Relaxed structures from a DFT study of interstitial Na at the Si core of the basal 90° Shockley partial in SiC (P63mc)

They can include metastable forms and reference structures, such as a clean host or a free molecule. Learned potentials proposed many of the starting structures, and made any amorphous part.

The defect in the dipole's cell (C448NaSi448, charge -1), relaxed in r2SCAN:
897
Lattice="19.5527 -20.1928 -1.5565 17.7566 20.1928 1.5522 0 0 12.3107" pbc="T T T"
Si 8.974 -2.387 -0.184
C 8.891 -5.505 -0.063
C 17.585 -17.966 -0.014
Si 19.376 -17.341 -0.006
C 19.46 -15.449 -0.01
Si 15.947 -14.795 -0.008
Si 21.246 -14.828 -0.011
C 15.977 -12.904 -0.01
C 21.289 -12.923 -0.012
Si 14.212 -12.276 -0.01
Si 19.517 -12.291 -0.011
Si 24.856 -12.314 -0.019
C 14.207 -10.401 -0.012
C 19.522 -10.397 -0.011
C 24.867 -10.401 -0.014
Si 12.432 -9.791 -0.013
Si 17.744 -9.768 -0.01
Si 23.085 -9.76 -0.012
Si 28.435 -9.77 -0.017
C 12.412 -7.917 -0.018
C 17.72 -7.874 -0.01
C 23.077 -7.848 -0.01
C 28.447 -7.842 -0.011
Si 8.885 -7.353 -0.034
Si 14.171 -7.284 -0.012
Si 19.488 -7.244 -0.009
Si 24.86 -7.208 -0.01
Si 30.241 -7.219 -0.02
C 14.129 -5.407 -0.008
C 19.433 -5.353 -0.008
C 24.832 -5.294 -0.005
C 30.274 -5.306 -0.027
Si 10.645 -4.888 -0.019
Si 5.411 -4.812 -0.021
Si 15.873 -4.749 -0.006
Si 21.196 -4.71 -0.011
Si 32.094 -4.697 -0.014
Si 26.626 -4.641 0.024
C 10.653 -3.057 -0.008
C 5.493 -2.927 -0.018
C 15.771 -2.858 0.001
C 21.074 -2.813 -0.017
C 32.187 -2.792 -0.021
Si 13.986 -2.254 0.003
Si 3.793 -2.237 0.011
Si 19.254 -2.197 -0.009
Si 24.641 -2.115 0.014
Si 30.412 -2.112 -0.043
C 13.779 -0.367 0.027
C 19.038 -0.312 -0.006
C 36.02 -0.307 -0.006
C 26.585 -2.707 0.081
C 4.057 -0.346 0.072
Si 5.933 0.244 0.124
Si 11.986 0.228 0.071
Si 27.17 0.542 0.372
Si 9.402 0.204 1.202
Si 24.936 0.619 1.326
C 8.073 -3.029 1.363
C 8.965 2.094 1.414
C 20.236 -17.981 1.534
C 22.123 -15.467 1.53
C 16.813 -15.431 1.529
Si 23.922 -14.853 1.523
Si 18.59 -14.812 1.528
C 13.332 -12.879 1.53
C 18.63 -12.913 1.529
C 23.958 -12.941 1.522
Si 16.863 -12.283 1.528
Si 22.183 -12.299 1.526
C 11.551 -10.41 1.527
C 16.862 -10.398 1.528
C 22.192 -10.397 1.527
C 27.541 -10.415 1.522
Si 9.775 -9.807 1.525
Si 15.087 -9.778 1.528
Si 20.409 -9.766 1.528
Si 25.762 -9.762 1.525
C 9.766 -7.943 1.512
C 15.063 -7.894 1.526
C 20.389 -7.866 1.53
C 25.764 -7.837 1.53
Si 11.531 -7.326 1.526
Si 16.824 -7.258 1.529
Si 22.164 -7.235 1.529
Si 27.556 -7.203 1.533
C 6.258 -5.457 1.516
C 11.509 -5.465 1.53
C 16.77 -5.372 1.532
C 22.113 -5.339 1.53
C 27.569 -5.284 1.544
Si 8.031 -4.877 1.458
Si 13.242 -4.788 1.53
Si 18.524 -4.728 1.531
Si 23.886 -4.698 1.527
Si 29.412 -4.692 1.53
C 2.893 -2.872 1.542
C 13.167 -2.897 1.542
C 18.408 -2.834 1.534
C 23.742 -2.801 1.518
C 29.524 -2.797 1.523
Si 6.374 -2.358 1.527
Si 11.395 -2.311 1.526
Si 16.605 -2.216 1.541
Si 21.908 -2.173 1.525
Si 27.768 -2.198 1.545
Si 33.134 -2.176 1.527
C 21.662 -0.289 1.522
C 33.378 -0.287 1.501
Si 19.868 0.332 1.536
Si 35.173 0.337 1.523
Si 29.968 0.405 1.519
C 14.374 2.177 1.55
C 19.707 2.224 1.54
C 24.881 2.434 1.541
Si 5.181 2.794 1.543
Si 10.748 2.756 1.516
Si 16.144 2.822 1.545
Si 21.448 2.873 1.537
Si 31.87 2.896 1.54
C 5.251 4.696 1.536
C 10.687 4.658 1.531
C 16.064 4.712 1.542
C 21.39 4.756 1.544
C 31.928 4.782 1.546
Si 7.056 5.305 1.51
Si 12.467 5.313 1.539
Si 17.833 5.356 1.542
Si 28.428 5.458 1.549
C 7.081 7.226 1.527
C 12.445 7.223 1.541
C 17.798 7.251 1.543
C 23.117 7.29 1.548
C 28.428 7.323 1.545
Si 10.656 7.849 1.538
Si 16.012 7.868 1.543
Si 21.34 7.891 1.545
C 10.661 9.766 1.541
C 16.008 9.763 1.544
C 21.329 9.768 1.543
C 26.645 9.777 1.54
Si 14.231 10.398 1.543
Si 19.558 10.397 1.544
Si 24.869 10.384 1.541
C 14.256 12.304 1.545
C 19.574 12.287 1.545
C 24.867 12.251 1.535
Si 16.044 12.927 1.546
Si 21.349 12.899 1.542
C 16.102 14.82 1.548
C 21.392 14.78 1.543
Si 17.897 15.449 1.549
C 11.152 -0.422 1.592
C 1.348 -0.318 1.551
C 16.383 -0.331 1.558
Si 3.155 0.304 1.57
Si 14.563 0.284 1.583
C 3.356 2.192 1.551
C 30.095 2.295 1.557
Si 26.662 2.997 1.606
C 26.663 4.849 1.576
Si 23.14 5.414 1.55
Si 26.654 7.917 1.55
C 18.012 17.343 1.555
Si 16.265 17.994 1.552
C 28.222 -0.239 1.727
C 6.746 -0.523 1.759
C 8.277 -0.528 2.473
Na 26.345 -0.658 2.662
Si 8.809 -2.357 2.906
Si 8.884 -7.34 3.046
C 8.88 -5.48 3.02
Si 10.619 -4.832 3.05
C 30.845 -0.253 3.019
C 24.3 -0.225 3.005
Si 32.587 0.363 3.05
Si 7.94 2.718 2.973
C 7.955 4.64 3.027
C 17.582 -17.965 3.067
Si 19.37 -17.343 3.068
C 19.457 -15.448 3.069
Si 15.959 -14.782 3.068
Si 21.245 -14.824 3.068
C 15.984 -12.896 3.069
C 21.288 -12.921 3.066
Si 14.215 -12.278 3.071
Si 19.516 -12.291 3.068
Si 24.858 -12.317 3.059
C 14.209 -10.404 3.068
C 19.522 -10.398 3.068
C 24.868 -10.403 3.064
Si 12.435 -9.796 3.066
Si 17.743 -9.769 3.068
Si 23.084 -9.763 3.066
Si 28.435 -9.769 3.064
C 12.418 -7.927 3.06
C 17.718 -7.876 3.068
C 23.074 -7.852 3.068
C 28.448 -7.843 3.073
Si 14.174 -7.285 3.064
Si 19.487 -7.246 3.068
Si 24.857 -7.211 3.07
Si 30.242 -7.221 3.076
C 14.132 -5.408 3.065
C 19.432 -5.355 3.071
C 24.827 -5.298 3.071
C 30.276 -5.307 3.086
Si 5.411 -4.818 3.065
Si 15.873 -4.747 3.071
Si 21.194 -4.713 3.07
Si 26.63 -4.66 3.08
Si 32.1 -4.706 3.075
C 5.498 -2.942 3.073
C 10.576 -2.938 3.057
C 15.768 -2.854 3.078
C 21.071 -2.818 3.071
C 26.596 -2.758 3.083
C 32.201 -2.811 3.081
Si 3.788 -2.247 3.081
Si 13.977 -2.248 3.086
Si 19.252 -2.198 3.075
Si 24.545 -2.197 3.065
Si 30.441 -2.117 3.078
C 3.975 -0.351 3.111
C 13.694 -0.367 3.14
C 19.031 -0.314 3.073
C 36.008 -0.303 3.077
Si 5.765 0.241 3.146
Si 0.51 0.323 3.096
Si 17.234 0.312 3.086
Si 22.49 0.369 3.058
C 6.068 2.131 3.068
C 11.658 2.118 3.086
C 17.059 2.206 3.082
C 22.328 2.256 3.081
C 32.72 2.257 3.077
Si 2.488 2.828 3.092
Si 13.447 2.781 3.09
Si 18.811 2.846 3.079
Si 24.043 2.95 3.104
Si 34.497 2.873 3.079
Si 29.299 3.012 3.091
C 13.375 4.68 3.08
C 18.736 4.733 3.081
C 24.022 4.814 3.101
C 29.308 4.859 3.085
Si 9.757 5.275 3.065
Si 15.154 5.334 3.082
Si 20.495 5.378 3.083
Si 25.78 5.447 3.109
Si 31.082 5.441 3.085
C 9.761 7.204 3.075
C 15.123 7.237 3.082
C 20.462 7.266 3.083
C 25.77 7.313 3.093
Si 7.979 7.857 3.07
Si 13.334 7.856 3.082
Si 18.682 7.879 3.082
Si 23.994 7.906 3.087
Si 29.315 7.919 3.084
C 13.335 9.762 3.083
C 18.673 9.765 3.082
C 23.984 9.772 3.081
Si 11.556 10.411 3.081
Si 16.9 10.398 3.083
Si 22.212 10.392 3.081
C 11.575 12.333 3.084
C 16.922 12.295 3.084
C 22.219 12.271 3.08
Si 13.372 12.945 3.083
Si 18.702 12.918 3.084
Si 23.992 12.869 3.074
C 13.42 14.844 3.085
C 18.757 14.806 3.087
Si 20.542 15.428 3.085
Si 15.23 15.463 3.087
C 15.34 17.36 3.089
Si 18.916 17.981 3.095
Si 11.816 0.218 3.187
C 27.537 2.393 3.156
Si 28.038 0.647 3.536
Si 8.337 0.213 4.295
C 8.059 -3.008 4.496
Si 30.059 0.548 4.507
C 8.795 2.08 4.503
C 20.234 -17.978 4.608
Si 22.04 -17.359 4.613
C 22.123 -15.465 4.605
C 16.811 -15.435 4.609
Si 23.92 -14.854 4.597
Si 18.59 -14.81 4.61
C 13.327 -12.89 4.61
C 18.629 -12.913 4.608
C 23.958 -12.941 4.598
Si 16.863 -12.282 4.609
Si 22.182 -12.299 4.604
C 11.552 -10.411 4.605
C 16.862 -10.398 4.608
C 22.192 -10.397 4.606
C 27.541 -10.415 4.6
Si 9.776 -9.809 4.6
Si 15.087 -9.776 4.607
Si 20.409 -9.766 4.607
Si 25.762 -9.76 4.603
C 9.767 -7.946 4.585
C 15.062 -7.892 4.605
C 20.39 -7.864 4.607
C 25.764 -7.837 4.608
Si 11.53 -7.324 4.59
Si 16.823 -7.258 4.607
Si 22.166 -7.232 4.608
Si 27.552 -7.195 4.615
C 6.259 -5.463 4.598
C 11.508 -5.459 4.583
C 16.77 -5.372 4.61
C 22.117 -5.335 4.61
C 27.545 -5.267 4.628
Si 8.022 -4.868 4.556
Si 13.248 -4.799 4.604
Si 18.524 -4.728 4.611
Si 23.893 -4.696 4.617
Si 29.353 -4.626 4.61
C 2.895 -2.867 4.622
C 13.181 -2.919 4.614
C 18.406 -2.835 4.615
C 23.769 -2.792 4.631
C 29.359 -2.648 4.607
Si 11.415 -2.365 4.626
Si 6.378 -2.298 4.609
Si 16.606 -2.217 4.618
Si 21.914 -2.174 4.615
Si 33.141 -2.176 4.612
C 1.365 -0.319 4.642
C 16.396 -0.331 4.624
C 21.659 -0.295 4.591
C 33.373 -0.284 4.611
Si 14.588 0.286 4.641
Si 19.866 0.329 4.608
Si 35.171 0.34 4.622
Si 25.064 0.425 4.627
C 3.369 2.188 4.635
C 14.39 2.18 4.623
C 19.704 2.222 4.618
C 24.94 2.305 4.628
C 30.165 2.404 4.627
Si 10.678 2.683 4.598
Si 5.202 2.782 4.63
Si 16.152 2.825 4.621
Si 21.444 2.873 4.62
Si 31.914 2.948 4.624
C 10.654 4.617 4.61
C 5.258 4.686 4.616
C 16.068 4.714 4.62
C 21.386 4.756 4.622
C 31.95 4.815 4.621
Si 7.063 5.29 4.588
Si 12.45 5.293 4.617
Si 17.836 5.358 4.62
Si 23.134 5.423 4.63
Si 28.43 5.451 4.635
C 7.084 7.218 4.605
C 12.437 7.212 4.618
C 17.799 7.252 4.621
C 23.113 7.295 4.626
C 28.429 7.318 4.625
Si 10.654 7.849 4.615
Si 16.013 7.869 4.62
Si 21.338 7.893 4.623
Si 26.654 7.915 4.628
C 10.661 9.766 4.619
C 16.009 9.764 4.621
C 21.328 9.769 4.621
C 26.645 9.775 4.617
Si 14.231 10.401 4.621
Si 19.558 10.397 4.621
Si 24.87 10.386 4.618
C 14.255 12.307 4.623
C 19.573 12.286 4.622
C 24.868 12.255 4.612
Si 16.044 12.928 4.624
Si 21.348 12.898 4.62
C 16.101 14.821 4.626
C 21.391 14.778 4.622
Si 17.897 15.451 4.627
C 18.01 17.347 4.633
Si 16.261 17.995 4.631
Si 27.419 -2.096 4.689
C 6.593 -0.403 4.688
Si 3.181 0.299 4.667
Si 26.664 2.984 4.678
C 26.661 4.84 4.651
C 11.022 -0.536 4.836
C 26.913 -0.213 4.787
C 9.481 -0.556 5.513
Si 8.974 -2.387 5.971
C 17.585 -17.966 6.144
C 19.459 -15.449 6.147
Si 15.945 -14.796 6.148
Si 21.246 -14.828 6.145
C 15.976 -12.905 6.146
C 21.289 -12.923 6.144
Si 14.211 -12.277 6.146
Si 19.517 -12.291 6.146
Si 24.856 -12.314 6.137
C 14.207 -10.402 6.145
C 19.522 -10.398 6.146
C 24.867 -10.402 6.142
Si 12.432 -9.792 6.143
Si 17.744 -9.768 6.146
Si 23.085 -9.76 6.144
Si 28.435 -9.769 6.141
C 12.412 -7.917 6.137
C 17.719 -7.875 6.146
C 23.077 -7.849 6.146
C 28.447 -7.842 6.149
Si 8.885 -7.353 6.121
Si 14.171 -7.284 6.144
Si 19.488 -7.244 6.147
Si 24.86 -7.207 6.147
Si 30.239 -7.214 6.14
C 8.891 -5.505 6.093
C 14.129 -5.407 6.147
C 19.432 -5.354 6.149
C 30.269 -5.298 6.137
Si 10.645 -4.888 6.137
Si 5.411 -4.812 6.135
Si 15.873 -4.749 6.15
Si 21.195 -4.712 6.15
Si 32.09 -4.695 6.145
C 10.653 -3.057 6.147
C 5.493 -2.927 6.137
C 32.175 -2.79 6.141
Si 30.391 -2.114 6.133
C 24.217 -0.264 6.109
C 30.671 -0.222 6.101
Si 22.469 0.354 6.131
Si 32.525 0.373 6.139
C 11.684 2.12 6.142
Si 7.949 2.72 6.09
C 7.958 4.642 6.126
Si 9.758 5.279 6.145
Si 7.98 7.857 6.147
Si 19.375 -17.341 6.151
C 24.832 -5.293 6.155
Si 26.624 -4.63 6.184
C 15.771 -2.858 6.157
C 21.072 -2.816 6.153
C 26.569 -2.693 6.243
Si 13.986 -2.254 6.159
Si 3.793 -2.237 6.166
Si 19.253 -2.198 6.154
Si 24.643 -2.118 6.176
C 13.779 -0.367 6.183
C 4.057 -0.346 6.227
C 19.038 -0.313 6.158
C 36.02 -0.307 6.152
Si 11.986 0.228 6.226
Si 0.504 0.324 6.168
Si 17.228 0.311 6.169
C 6.1 2.139 6.184
C 17.057 2.204 6.163
C 22.332 2.25 6.151
C 32.709 2.255 6.16
C 27.515 2.355 6.225
Si 13.458 2.793 6.153
Si 18.812 2.843 6.16
Si 24.051 2.944 6.157
Si 34.489 2.865 6.159
Si 29.278 2.953 6.18
C 13.38 4.687 6.156
C 18.735 4.731 6.16
C 24.024 4.81 6.16
C 29.294 4.823 6.17
Si 15.156 5.337 6.157
Si 20.495 5.376 6.161
Si 25.783 5.447 6.184
Si 31.068 5.422 6.162
C 9.761 7.207 6.152
C 15.124 7.239 6.158
C 20.461 7.264 6.162
C 25.77 7.313 6.17
Si 13.334 7.856 6.156
Si 18.682 7.879 6.161
Si 23.994 7.906 6.164
Si 29.315 7.918 6.162
C 13.336 9.761 6.158
C 18.673 9.765 6.16
C 23.985 9.772 6.158
Si 11.558 10.407 6.159
Si 16.899 10.398 6.161
Si 22.212 10.392 6.159
C 11.58 12.323 6.164
C 16.922 12.295 6.162
C 22.219 12.27 6.158
Si 13.374 12.943 6.165
Si 18.702 12.918 6.162
Si 23.993 12.866 6.153
C 13.426 14.841 6.169
C 18.758 14.807 6.164
Si 20.543 15.43 6.163
Si 15.232 15.463 6.167
C 15.345 17.36 6.171
Si 18.918 17.981 6.176
Si 5.933 0.244 6.279
Si 27.164 0.538 6.53
Si 9.402 0.204 7.357
C 8.073 -3.029 7.519
Si 8.031 -4.877 7.613
Si 25.073 0.53 7.56
C 8.965 2.094 7.569
C 20.237 -17.982 7.689
C 22.123 -15.468 7.686
C 16.81 -15.433 7.684
Si 23.922 -14.853 7.679
Si 18.588 -14.813 7.683
C 13.329 -12.884 7.686
C 18.629 -12.914 7.684
C 23.958 -12.941 7.678
Si 16.861 -12.285 7.684
Si 22.183 -12.299 7.682
C 11.551 -10.411 7.683
C 16.862 -10.4 7.684
C 22.193 -10.396 7.683
C 27.541 -10.415 7.678
Si 9.775 -9.808 7.68
Si 15.086 -9.779 7.684
Si 20.41 -9.764 7.684
Si 25.762 -9.76 7.681
C 9.766 -7.943 7.667
C 15.063 -7.895 7.682
C 20.392 -7.864 7.685
C 25.764 -7.837 7.685
Si 11.53 -7.326 7.682
Si 16.824 -7.258 7.685
Si 22.168 -7.23 7.685
Si 27.553 -7.195 7.69
C 6.259 -5.457 7.671
C 11.509 -5.465 7.685
C 16.77 -5.373 7.688
C 22.119 -5.333 7.687
C 27.56 -5.274 7.702
Si 13.242 -4.788 7.685
Si 18.523 -4.729 7.688
Si 23.894 -4.679 7.691
Si 29.39 -4.662 7.688
C 2.893 -2.872 7.697
C 13.166 -2.897 7.697
C 18.406 -2.835 7.693
C 23.775 -2.784 7.694
C 29.458 -2.763 7.689
Si 6.374 -2.358 7.682
Si 11.395 -2.311 7.682
Si 16.604 -2.217 7.698
Si 21.934 -2.175 7.69
Si 33.129 -2.177 7.685
C 11.152 -0.422 7.747
C 1.349 -0.318 7.707
C 16.38 -0.332 7.715
C 21.68 -0.292 7.686
C 33.377 -0.287 7.665
Si 3.155 0.304 7.725
Si 14.562 0.284 7.739
Si 19.88 0.33 7.696
Si 35.173 0.336 7.682
Si 29.936 0.4 7.69
C 3.357 2.192 7.707
C 14.374 2.177 7.705
C 19.713 2.223 7.697
C 30.085 2.289 7.715
C 24.903 2.385 7.702
Si 5.181 2.794 7.698
Si 10.748 2.756 7.672
Si 16.144 2.822 7.701
Si 21.456 2.869 7.694
Si 31.862 2.893 7.698
C 5.251 4.696 7.692
C 10.687 4.658 7.686
C 16.063 4.713 7.698
C 21.391 4.754 7.7
C 26.663 4.846 7.73
C 31.925 4.78 7.701
Si 7.056 5.305 7.665
Si 12.467 5.313 7.694
Si 17.833 5.356 7.698
Si 23.143 5.41 7.707
Si 28.427 5.455 7.705
C 7.081 7.226 7.682
C 12.445 7.224 7.696
C 17.797 7.251 7.699
C 23.117 7.287 7.703
C 28.428 7.321 7.701
Si 10.655 7.849 7.693
Si 16.012 7.869 7.698
Si 21.341 7.89 7.7
Si 26.654 7.916 7.705
C 10.66 9.766 7.698
C 16.008 9.763 7.699
C 21.329 9.767 7.698
C 26.645 9.777 7.695
Si 14.231 10.398 7.699
Si 19.559 10.397 7.699
Si 24.87 10.384 7.696
C 14.256 12.304 7.702
C 19.574 12.287 7.7
C 24.868 12.251 7.691
Si 16.044 12.927 7.702
Si 21.349 12.899 7.698
C 16.102 14.82 7.705
C 21.392 14.78 7.699
Si 17.897 15.449 7.705
C 18.012 17.343 7.711
Si 16.265 17.994 7.709
Si 27.663 -2.091 7.764
Si 26.66 2.992 7.76
C 6.746 -0.523 7.915
C 28.157 -0.239 7.892
C 8.277 -0.528 8.629
Si 8.809 -2.357 9.062
Si 7.94 2.718 9.128
C 17.58 -17.966 9.221
Si 19.369 -17.343 9.223
C 19.457 -15.449 9.224
Si 15.953 -14.787 9.223
Si 21.245 -14.824 9.223
C 15.981 -12.9 9.225
C 21.288 -12.921 9.221
Si 14.213 -12.281 9.226
Si 19.516 -12.291 9.223
Si 24.858 -12.316 9.214
C 14.208 -10.406 9.223
C 19.522 -10.397 9.223
C 24.868 -10.402 9.22
Si 12.434 -9.797 9.221
Si 17.743 -9.769 9.223
Si 23.086 -9.76 9.222
Si 28.435 -9.767 9.218
C 12.418 -7.928 9.215
C 17.72 -7.875 9.224
C 23.077 -7.847 9.223
C 28.447 -7.84 9.227
Si 8.884 -7.34 9.201
Si 14.173 -7.285 9.219
Si 19.488 -7.244 9.224
Si 24.86 -7.204 9.225
Si 30.239 -7.213 9.229
C 8.88 -5.481 9.176
C 14.132 -5.408 9.22
C 19.434 -5.354 9.226
C 24.834 -5.292 9.226
C 30.27 -5.297 9.237
Si 5.412 -4.818 9.221
Si 10.619 -4.832 9.205
Si 15.872 -4.748 9.226
Si 21.198 -4.71 9.225
Si 32.094 -4.702 9.228
Si 26.625 -4.626 9.23
C 5.499 -2.942 9.229
C 10.575 -2.938 9.212
C 15.766 -2.855 9.234
C 21.078 -2.818 9.226
C 32.19 -2.808 9.233
C 26.576 -2.692 9.233
Si 3.788 -2.247 9.236
Si 13.976 -2.248 9.241
Si 19.258 -2.199 9.23
Si 24.685 -2.118 9.2
Si 30.421 -2.115 9.225
C 19.031 -0.315 9.225
C 30.825 -0.252 9.175
C 36.011 -0.304 9.232
C 24.398 -0.236 9.152
Si 17.234 0.311 9.239
Si 22.539 0.363 9.203
Si 32.57 0.361 9.209
C 6.069 2.131 9.223
C 11.657 2.118 9.242
C 17.059 2.205 9.237
C 22.342 2.25 9.234
C 32.712 2.254 9.233
Si 2.488 2.828 9.247
Si 13.446 2.781 9.245
Si 18.813 2.845 9.232
Si 34.491 2.871 9.235
Si 29.275 2.992 9.249
C 7.955 4.64 9.182
C 13.374 4.68 9.236
C 18.736 4.733 9.235
C 29.3 4.847 9.24
Si 9.757 5.275 9.22
Si 15.153 5.334 9.238
Si 20.495 5.378 9.236
Si 31.074 5.433 9.24
C 9.76 7.204 9.231
C 15.122 7.237 9.237
C 20.461 7.265 9.238
C 25.77 7.311 9.248
Si 7.979 7.858 9.225
Si 13.333 7.857 9.237
Si 18.682 7.879 9.237
Si 23.995 7.907 9.241
Si 29.314 7.917 9.24
C 13.334 9.763 9.238
C 18.673 9.765 9.237
C 23.985 9.772 9.235
Si 11.556 10.413 9.237
Si 16.9 10.398 9.238
Si 22.213 10.392 9.236
C 11.575 12.335 9.24
C 16.922 12.295 9.24
C 22.219 12.271 9.236
Si 13.371 12.946 9.239
Si 18.703 12.918 9.239
Si 23.992 12.869 9.229
C 13.419 14.845 9.241
C 18.758 14.806 9.242
Si 20.543 15.428 9.24
Si 15.229 15.463 9.243
C 15.338 17.36 9.245
C 3.976 -0.352 9.266
C 13.692 -0.367 9.296
Si 5.766 0.241 9.301
Si 11.816 0.218 9.343
Si 0.511 0.323 9.251
C 27.52 2.372 9.306
Si 24.061 2.935 9.252
C 24.026 4.806 9.253
Si 25.782 5.444 9.263
Si 18.917 17.981 9.25
Si 27.878 0.56 9.606
Si 8.337 0.213 10.45
Si 29.973 0.533 10.632
C 9.767 -7.946 10.74
Si 11.529 -7.324 10.745
C 11.507 -5.459 10.738
Si 8.022 -4.868 10.712
C 8.059 -3.008 10.652
C 21.667 -0.295 10.725
Si 25.103 0.398 10.74
C 8.795 2.08 10.658
Si 7.063 5.29 10.743
C 20.234 -17.978 10.763
Si 22.041 -17.359 10.768
C 22.123 -15.465 10.759
C 16.809 -15.436 10.763
Si 23.92 -14.854 10.752
Si 18.589 -14.811 10.764
C 13.326 -12.892 10.765
C 18.629 -12.913 10.762
C 23.958 -12.941 10.754
Si 16.862 -12.283 10.763
Si 22.182 -12.299 10.759
C 11.552 -10.411 10.76
C 16.862 -10.398 10.762
C 22.193 -10.396 10.76
C 27.541 -10.415 10.754
Si 9.776 -9.809 10.755
Si 15.087 -9.776 10.761
Si 20.411 -9.764 10.762
Si 25.763 -9.759 10.758
C 15.062 -7.892 10.76
C 20.393 -7.861 10.763
C 25.765 -7.835 10.762
Si 16.823 -7.258 10.762
Si 22.17 -7.226 10.763
Si 27.551 -7.19 10.765
C 6.259 -5.463 10.753
C 16.77 -5.372 10.764
C 22.125 -5.326 10.764
C 27.543 -5.257 10.777
Si 13.248 -4.799 10.759
Si 18.524 -4.728 10.765
Si 23.904 -4.673 10.761
Si 29.349 -4.618 10.763
C 2.896 -2.867 10.777
C 13.181 -2.919 10.769
C 18.405 -2.835 10.767
C 23.812 -2.767 10.758
C 29.351 -2.641 10.762
Si 11.414 -2.365 10.782
Si 6.378 -2.298 10.764
Si 16.606 -2.217 10.772
Si 21.942 -2.172 10.757
Si 33.143 -2.175 10.76
Si 27.39 -2.067 10.82
C 6.593 -0.403 10.844
C 1.366 -0.319 10.798
C 16.395 -0.331 10.778
C 33.373 -0.285 10.76
Si 3.182 0.299 10.822
Si 14.588 0.286 10.795
Si 19.871 0.328 10.752
Si 35.17 0.339 10.774
C 3.37 2.188 10.791
C 14.39 2.18 10.778
C 19.706 2.222 10.769
C 24.944 2.295 10.786
C 30.14 2.385 10.778
Si 10.678 2.683 10.754
Si 5.202 2.782 10.786
Si 16.152 2.825 10.775
Si 21.447 2.871 10.767
Si 31.894 2.935 10.777
Si 26.662 2.976 10.829
C 10.654 4.617 10.766
C 5.258 4.686 10.771
C 16.068 4.714 10.775
C 21.387 4.756 10.774
C 26.661 4.835 10.806
C 31.941 4.806 10.777
Si 12.45 5.293 10.772
Si 17.835 5.358 10.774
Si 23.134 5.426 10.776
Si 28.428 5.446 10.789
C 7.083 7.218 10.761
C 12.437 7.212 10.773
C 17.798 7.252 10.776
C 23.113 7.297 10.778
C 28.428 7.315 10.781
Si 10.654 7.849 10.77
Si 16.013 7.869 10.775
Si 21.338 7.894 10.777
Si 26.654 7.914 10.783
C 10.66 9.767 10.774
C 16.009 9.764 10.776
C 21.328 9.769 10.775
C 26.645 9.775 10.772
Si 14.232 10.401 10.776
Si 19.558 10.397 10.777
Si 24.871 10.386 10.773
C 14.256 12.307 10.777
C 19.573 12.286 10.778
C 24.869 12.255 10.768
Si 16.044 12.928 10.778
Si 21.348 12.898 10.776
C 16.102 14.821 10.78
C 21.392 14.778 10.777
Si 17.897 15.451 10.782
C 18.012 17.347 10.788
Si 16.263 17.995 10.785
C 11.022 -0.536 10.992
C 26.877 -0.233 10.96
C 9.481 -0.556 11.669
C 24.189 -0.259 12.221
C 30.669 -0.222 12.233
Si 7.95 2.72 12.246
Si 0.504 0.324 12.322
Si 17.228 0.311 12.32
Si 22.445 0.358 12.268
Si 32.519 0.372 12.28
C 6.1 2.139 12.339
C 11.684 2.12 12.297
C 17.056 2.204 12.317
C 22.326 2.255 12.304
C 32.706 2.254 12.31
Si 13.459 2.793 12.308
Si 18.812 2.843 12.312
Si 29.274 2.949 12.333
Si 34.487 2.864 12.312
Si 24.04 2.965 12.29
C 7.958 4.642 12.281
C 13.38 4.687 12.311
C 18.735 4.731 12.313
C 24.02 4.823 12.308
C 29.292 4.82 12.326
Si 9.758 5.28 12.3
Si 15.157 5.337 12.312
Si 20.495 5.376 12.314
Si 25.783 5.448 12.337
Si 31.067 5.419 12.317
C 9.761 7.207 12.308
C 15.124 7.239 12.314
C 20.462 7.265 12.316
C 25.77 7.313 12.325
Si 7.98 7.857 12.302
Si 13.334 7.856 12.311
Si 18.682 7.879 12.315
Si 23.994 7.906 12.318
Si 29.315 7.918 12.317
C 13.336 9.761 12.313
C 18.673 9.765 12.316
C 23.985 9.772 12.313
Si 11.558 10.407 12.313
Si 16.899 10.398 12.316
Si 22.212 10.392 12.314
C 11.58 12.323 12.315
C 16.922 12.295 12.317
C 22.219 12.27 12.313
Si 13.374 12.943 12.318
Si 18.702 12.918 12.317
Si 23.993 12.866 12.308
C 13.426 14.841 12.32
C 18.758 14.807 12.319
Si 20.543 15.43 12.319
Si 15.233 15.463 12.32
C 15.346 17.36 12.323
Si 18.919 17.98 12.331
C 27.507 2.355 12.387
